Relaxed structures: Ge/Si0.15625Ge0.84375 on Si0.3125Ge0.6875(001)

Each layer is strained to the substrate's lattice, and an alloy is one quasirandom cell.

A superlattice of the two layers (Ge88Si8), relaxed in r2SCAN:
96
Lattice="7.8941 0 0 0 7.8941 0 0 0 34.0183" pbc="T T T"
Ge 3.952 0.03 0.7
Ge 7.89 0.007 0.727
Ge 3.952 3.918 0.688
Ge 7.89 3.94 0.725
Ge 1.981 0.011 2.134
Ge 5.913 0.005 2.144
Ge 1.983 3.937 2.13
Ge 5.912 3.942 2.14
Ge 1.976 1.975 3.569
Ge 5.918 1.974 3.57
Ge 1.979 5.92 3.552
Ge 5.915 5.92 3.562
Ge 0 1.974 4.992
Ge 3.947 1.974 4.996
Ge 0.002 5.92 4.983
Ge 3.945 5.92 4.991
Ge 0.001 3.949 6.416
Ge 3.946 3.948 6.419
Ge 0.001 7.892 6.416
Ge 3.946 7.893 6.419
Ge 1.973 -0.001 7.845
Ge 1.973 3.948 7.845
Ge 5.921 3.948 7.844
Ge 5.921 7.893 7.844
Ge 1.973 1.974 9.27
Ge 5.92 1.974 9.271
Ge 1.973 5.92 9.271
Ge 5.92 5.92 9.271
Ge 0 1.974 10.696
Ge 3.946 1.975 10.699
Ge 0 5.92 10.695
Ge 3.946 5.919 10.697
Ge 0 3.948 12.123
Ge 3.946 3.948 12.129
Ge 0 7.893 12.121
Ge 3.946 7.893 12.122
Ge 1.972 7.891 13.549
Ge 5.921 7.893 13.546
Ge 1.969 3.95 13.556
Ge 5.924 3.948 13.553
Ge 1.969 1.969 14.975
Ge 5.924 1.969 14.973
Ge 1.967 5.925 14.99
Ge 5.926 5.925 14.979
Ge 7.893 1.948 16.407
Ge 3.947 1.972 16.392
Ge 3.953 5.922 16.403
Ge 7.887 5.946 16.429
Ge 3.952 0.005 17.822
Si 7.888 0.012 17.816
Ge 3.952 3.942 17.821
Ge 7.888 3.935 17.819
Ge 1.941 0.008 19.205
Ge 5.952 0.034 19.231
Ge 1.97 3.94 19.232
Ge 5.923 3.914 19.257
Ge 1.958 5.927 20.631
Ge 5.936 5.927 20.633
Ge 1.988 1.968 20.658
Si 5.909 1.969 20.658
Si 3.974 1.97 22.009
Ge 3.947 5.925 22.027
Ge 7.867 1.974 22.062
Ge -0.001 5.921 22.084
Ge 3.952 0.031 23.417
Si 7.891 0.005 23.44
Ge 3.953 3.917 23.417
Si 7.891 3.942 23.441
Ge 1.95 0.008 24.82
Ge 5.946 0.004 24.826
Ge 1.946 3.939 24.826
Ge 5.95 3.943 24.833
Ge 1.959 1.97 26.258
Ge 5.935 1.969 26.258
Ge 1.963 5.925 26.252
Ge 5.932 5.925 26.252
Ge 0 1.945 27.7
Ge 3.947 1.973 27.658
Ge 3.952 5.921 27.664
Ge 7.89 5.948 27.706
Ge 3.952 0.004 29.085
Si 7.889 0.008 29.1
Ge 3.952 3.943 29.086
Ge 7.889 3.938 29.102
Ge 1.95 0.007 30.48
Ge 5.944 0.033 30.504
Ge 1.978 3.94 30.506
Ge 5.916 3.914 30.53
Ge 2.001 1.967 31.932
Si 5.896 1.968 31.93
Ge 1.969 5.926 31.905
Ge 5.924 5.927 31.905
Si 3.974 1.966 33.3
Ge 7.867 1.973 33.307
Ge 3.948 5.928 33.319
Ge 7.893 5.921 33.334
